Relaxed surfaces of HfZr2O6 (P21/c)

Miller indices refer to the conventional cell with roughly a = 15.4 Å, b = 5.2 Å, c = 5.3 Å, beta = 99.3°. A slab's termination, or an adsorbate's site, needn't be the most stable one. Unless it was free, the lattice is the bulk crystal's, which may come from another functional.

A (31-1) slab (16 Hf, 96 O and 32 Zr atoms), relaxed in r2SCAN:
144
Lattice="7.4456 0 0 2.1455 17.8831 0 0 0 26.9983" pbc="T T F"
O 3.101 3.782 7.5
O 6.296 9.776 7.499
O 2.053 15.717 7.534
O 5.643 6.712 7.936
O 2.445 0.734 7.964
O 1.853 6.449 8.033
O 8.829 12.708 7.969
O 6.094 0.457 8.077
O 5.05 12.447 8.061
O 5.631 4.248 8.446
Zr 3.839 5.391 8.383
O 1.387 10.236 8.434
Zr 7.033 11.384 8.392
Hf 2.785 17.308 8.428
O 4.574 16.19 8.505
O 0.586 3.662 8.625
O 3.787 9.654 8.63
O 6.972 15.601 8.644
Zr 7.286 5.648 8.655
Zr 3.035 11.638 8.667
Hf 6.225 17.566 8.699
Zr 2.365 2.613 8.924
Zr 2.087 8.354 8.934
Zr 5.566 8.596 8.913
Zr 6.333 2.367 8.953
Hf 5.282 14.325 8.988
Hf 8.755 14.566 8.954
O 4.366 1.757 9.482
O 7.566 7.739 9.455
O 3.311 13.729 9.477
O 3.768 7.273 9.642
O 0.569 1.291 9.67
O 6.961 13.252 9.672
O 3.15 4.398 9.989
O 6.352 10.379 9.991
O 2.076 16.338 10.016
O 6.947 5.553 10.631
O 2.69 11.535 10.64
O 5.896 17.483 10.663
O 6.245 2.746 11.036
O 1.996 8.727 11.021
O 5.189 14.709 11.044
O 2.437 2.279 11.25
O 5.636 8.262 11.23
O 8.829 14.243 11.247
Hf 4.466 1.432 11.589
Zr 7.67 7.403 11.572
Zr 3.415 13.378 11.594
O 1.948 6.274 11.745
O 6.194 0.324 11.773
Hf 0.506 1.592 11.802
Zr 3.709 7.561 11.79
O 5.141 12.251 11.752
Zr 6.906 13.537 11.812
Zr 2.709 4.363 11.989
Zr 5.906 10.342 11.992
Hf 9.105 16.311 12.013
O 4.444 5.657 12.086
O 7.639 11.635 12.098
O 3.389 17.587 12.086
Zr 6.135 4.527 12.269
Zr 1.884 10.501 12.275
Hf 5.081 16.473 12.29
O 0.75 3.691 12.588
O 3.946 9.67 12.585
O 7.142 15.651 12.591
O 4.398 3.2 12.783
O 7.595 9.181 12.779
O 3.342 15.162 12.787
O 3.694 0.359 13.147
O 6.909 6.306 13.134
O 2.652 12.282 13.15
O 3.292 7.558 13.848
O 7.55 1.597 13.851
O 6.48 13.534 13.864
O 2.601 4.677 14.212
O 5.794 10.659 14.22
O 8.991 16.639 14.216
O 6.247 4.189 14.407
O 1.998 10.17 14.413
O 5.193 16.149 14.41
Hf 0.862 3.366 14.708
Zr 4.059 9.339 14.723
Zr 7.254 15.313 14.73
O 2.555 2.252 14.913
O 5.75 8.205 14.9
O 8.945 14.182 14.912
Hf 4.284 3.528 14.986
Zr 7.483 9.498 15.007
Zr 3.235 15.476 15.01
Hf 3.292 0.364 15.196
O 5.05 1.632 15.225
Zr 6.483 6.302 15.186
O 8.248 7.588 15.246
Zr 2.234 12.278 15.208
O 3.996 13.565 15.254
Hf 6.777 0.524 15.409
Zr 2.529 6.462 15.405
Zr 5.719 12.437 15.426
O 3.507 17.561 15.749
O 4.56 5.596 15.751
O 7.753 11.577 15.769
O 0.754 5.13 15.954
O 3.948 11.112 15.978
O 7.144 17.093 15.962
O 7.493 2.357 16.335
O 3.254 8.305 16.358
O 6.442 14.286 16.368
O 3.867 3.502 16.982
O 7.037 9.461 17.007
O 2.794 15.441 17.01
O 3.229 0.665 17.329
O 6.428 6.587 17.326
O 2.175 12.566 17.356
O 6.877 0.199 17.516
O 2.632 6.111 17.521
O 5.823 12.1 17.543
Hf 4.634 5.273 18.044
Hf 0.661 5.515 18.01
Zr 7.056 17.472 18.046
Zr 7.823 11.244 18.085
Zr 3.856 11.485 18.064
Zr 3.579 17.227 18.075
Hf 7.164 2.273 18.299
Zr 2.908 8.202 18.331
Zr 6.103 14.192 18.343
O 6.417 4.238 18.354
O 2.156 10.185 18.369
O 5.358 16.178 18.373
O 1.369 3.649 18.494
Hf 3.159 2.532 18.57
Zr 6.356 8.456 18.606
O 4.557 9.603 18.565
Zr 2.104 14.449 18.615
O 7.757 15.592 18.552
O 5.149 1.499 18.921
O 0.893 7.392 18.937
O 1.353 1.222 19.035
O 4.56 7.131 19.029
O 4.09 13.39 18.965
O 7.746 13.128 19.062
O 3.89 4.122 19.464
O 7.093 10.064 19.499
O 2.843 16.057 19.498

A (311) slab (16 Hf, 96 O and 32 Zr atoms), relaxed in r2SCAN:
144
Lattice="7.4456 0 0 1.6951 19.9676 0 0 0 25.9108" pbc="T T F"
O 1.952 2.107 7.581
O 4.997 8.802 7.604
O 8.036 15.392 7.646
O 6.738 0.787 7.931
O 3.796 4.492 7.86
O 2.335 7.482 7.932
O 6.846 11.165 7.897
O 2.433 17.751 7.889
O 5.389 14.107 7.966
O 7.567 4.617 8.112
O 6.201 17.88 8.137
O 3.169 11.308 8.164
Zr 0.267 2.531 8.526
Zr 2.14 5.643 8.591
Zr 3.313 9.217 8.55
Hf 6.347 15.813 8.573
Zr 8.225 18.92 8.607
Hf 5.187 12.284 8.654
Zr 3.508 2.509 8.777
Zr 6.557 9.199 8.798
Hf 2.134 15.818 8.827
Zr 5.577 5.237 8.861
Hf 1.172 11.898 8.923
Zr 4.222 18.513 8.876
O 3.402 0.434 9.237
O 5.586 3.124 9.192
O 6.455 7.12 9.239
O 1.189 9.802 9.232
O 4.222 16.4 9.224
O 2.041 13.759 9.291
O 2.004 3.519 9.702
O 5.048 10.199 9.738
O 8.092 16.824 9.745
O 3.853 6.009 9.833
O 2.494 19.289 9.845
O 6.891 12.627 9.886
O 1.352 6.263 10.396
O 4.398 12.917 10.431
O 7.44 19.552 10.404
O 7.563 2.014 10.588
O 3.167 8.693 10.608
O 6.21 15.304 10.612
O 6.2 5.029 10.821
O 4.846 18.32 10.837
O 1.811 11.679 10.857
O 3.928 2.294 10.996
O 6.975 8.978 11.02
O 2.568 15.593 11.032
Zr 4.041 0.191 11.332
Zr 7.092 6.866 11.321
Zr 5.893 3.07 11.435
Hf 2.687 13.502 11.352
Hf 1.499 9.729 11.462
Zr 4.532 16.367 11.462
Zr 3.076 6.651 11.607
Hf 6.111 13.291 11.641
Zr 1.72 19.943 11.616
Zr 1.863 2.904 11.714
Hf 4.912 9.568 11.736
Zr 7.951 16.205 11.747
O 1.977 0.769 12.05
O 5.028 7.444 12.05
O 8.067 14.062 12.067
O 2.74 4.723 12.191
O 5.771 11.374 12.224
O 8.826 18.024 12.222
O 5.804 1.094 12.473
O 1.405 7.767 12.475
O 4.45 14.392 12.491
O 7.62 3.487 12.675
O 3.218 10.132 12.69
O 6.258 16.784 12.7
O 5.178 3.866 13.211
O 8.218 10.518 13.221
O 3.817 17.163 13.236
O 6.986 6.258 13.42
O 2.585 12.883 13.436
O 5.632 19.556 13.438
O 2.611 2.626 13.688
O 5.665 9.276 13.687
O 8.697 15.926 13.719
O 3.369 6.588 13.844
O 6.409 13.206 13.861
O 2.013 19.881 13.861
Zr 3.485 4.445 14.163
Hf 6.524 11.082 14.175
Zr 2.128 17.746 14.196
Zr 2.271 0.707 14.295
Hf 5.326 7.359 14.27
Zr 8.36 13.999 14.304
Zr 6.904 4.282 14.449
Hf 2.492 10.921 14.448
Zr 5.543 17.58 14.476
Zr 5.7 0.492 14.579
Hf 1.304 7.148 14.558
Zr 4.344 13.784 14.59
O 1.423 5.057 14.878
O 4.462 11.671 14.891
O 7.509 18.356 14.915
O 6.59 2.329 15.074
O 2.18 8.971 15.053
O 5.236 15.621 15.089
O 5.226 5.346 15.299
O 8.269 11.957 15.303
O 3.873 18.636 15.323
O 3.997 1.097 15.507
O 7.039 7.733 15.48
O 2.639 14.387 15.515
O 4.545 8.023 16.024
O 1.497 1.361 16.065
O 7.583 14.641 16.078
O 3.344 3.826 16.166
O 6.388 10.451 16.173
O 1.987 17.13 16.209
O 1.949 6.891 16.619
O 6.339 0.248 16.674
O 7.214 4.25 16.687
O 2.801 10.848 16.679
O 4.981 13.53 16.671
O 5.85 17.526 16.719
Zr 7.214 2.137 17.035
Hf 2.819 8.751 16.988
Zr 5.86 15.413 17.049
Hf 1.857 4.832 17.083
Zr 4.879 11.451 17.112
Zr 7.929 18.141 17.134
Zr 3.211 1.729 17.304
Hf 5.09 4.837 17.338
Hf 6.249 8.366 17.257
Zr 1.851 15.007 17.32
Zr 8.124 11.433 17.361
Zr 3.723 18.119 17.384
O 0.822 9.342 17.747
O 5.235 2.769 17.774
O 3.87 16.032 17.799
O 6.047 6.543 17.945
O 1.557 2.898 18.021
O 4.591 9.484 18.014
O 1.656 13.168 17.979
O 4.698 19.863 17.98
O 7.64 16.158 18.051
O 3.4 5.258 18.265
O 6.44 11.848 18.307
O 2.038 18.543 18.33

A (310) slab (12 Hf, 72 O and 24 Zr atoms), relaxed in r2SCAN:
108
Lattice="5.3176 0 0 -2.5238 21.8148 0 0 0 24.548" pbc="T T F"
O 1.33 6.041 7.625
O 4.129 6.121 7.577
O 3.284 13.428 7.624
O 2.453 20.607 7.615
O 3.849 3.109 7.709
O 3.005 10.424 7.721
O 0.493 13.343 7.672
O -0.356 20.535 7.665
O 2.19 17.613 7.781
O 1.135 2.514 7.903
Zr 0.145 7.736 7.95
O 0.294 9.828 7.908
O -0.53 17.065 7.95
Zr 0.985 0.42 7.971
Hf -0.694 15.003 8.026
Zr 0.061 4.37 8.075
Zr -0.782 11.68 8.097
Hf -1.625 18.888 8.142
O 2.638 0.735 9.106
O 1.792 8.036 9.095
Zr 2.798 6.218 9.176
Hf 1.961 13.501 9.228
O 0.944 15.291 9.173
Zr 1.114 20.732 9.21
Zr 2.792 2.793 9.33
Zr 1.95 10.092 9.339
Hf 1.111 17.326 9.383
O 5.271 0.337 9.604
O 4.428 7.639 9.58
O 3.586 14.89 9.647
O 1.524 4.478 9.653
O 0.687 11.782 9.685
O -0.154 18.994 9.697
O 4.194 4.561 9.771
O 3.356 11.858 9.804
O 2.515 19.088 9.82
O 3.974 2.361 11.14
O 3.138 9.654 11.136
O 1.302 2.297 11.21
O 0.464 9.595 11.202
O -0.388 16.822 11.243
O 2.287 16.888 11.164
O 2.828 6.627 11.281
O 1.988 13.879 11.327
O 1.142 21.15 11.315
Zr 0.094 4.05 11.481
Hf -0.739 11.333 11.489
Zr -1.587 18.576 11.524
Zr 0.046 0.624 11.682
Zr -0.79 7.919 11.656
Hf -1.645 15.155 11.7
O 0.163 6.111 11.791
O -0.673 13.372 11.827
O -1.517 20.638 11.829
O 1.787 4.317 12.719
O 0.943 11.583 12.721
Hf 1.915 9.799 12.848
O 0.107 18.844 12.757
Zr 2.747 2.516 12.866
Zr 1.06 17.036 12.892
Zr 1.857 6.378 13.024
Hf 1.009 13.622 13.059
Zr 0.176 20.905 13.067
O 4.446 3.805 13.233
O 3.599 11.075 13.221
O 1.491 0.843 13.338
O 0.658 8.133 13.305
O -0.194 15.359 13.346
O 2.76 18.327 13.267
O 4.137 0.779 13.408
O 3.3 8.067 13.384
O 2.45 15.301 13.412
O 3.072 5.867 14.728
O 2.231 13.097 14.744
O 1.394 20.394 14.777
O 2.84 2.803 14.944
O 0.424 5.96 14.851
O 2.002 10.065 14.901
O -0.417 13.173 14.863
O -1.254 20.477 14.895
O 1.159 17.316 14.968
Zr 0.002 0.347 15.218
Hf -0.841 7.628 15.165
Zr -1.68 14.863 15.209
Zr 4.473 4.223 15.338
Hf 3.627 11.454 15.32
O 0.156 2.405 15.442
O -0.674 9.663 15.375
Zr 2.789 18.737 15.372
O -1.522 16.919 15.453
Hf 1.895 6.066 16.406
Hf 0.964 9.951 16.522
Zr 1.052 13.275 16.451
Zr 0.209 20.585 16.473
O 1.658 0.626 16.645
Zr 1.808 2.72 16.577
O 0.8 7.89 16.598
O -0.024 15.127 16.64
Zr 0.125 17.219 16.598
O 4.263 0.031 16.839
O 3.398 7.341 16.767
O 2.582 14.531 16.827
O 3.135 4.348 16.933
O 0.626 4.42 16.883
O 2.304 11.527 16.924
O -0.223 11.611 16.876
O -1.06 18.914 16.923
O 1.459 18.834 16.971
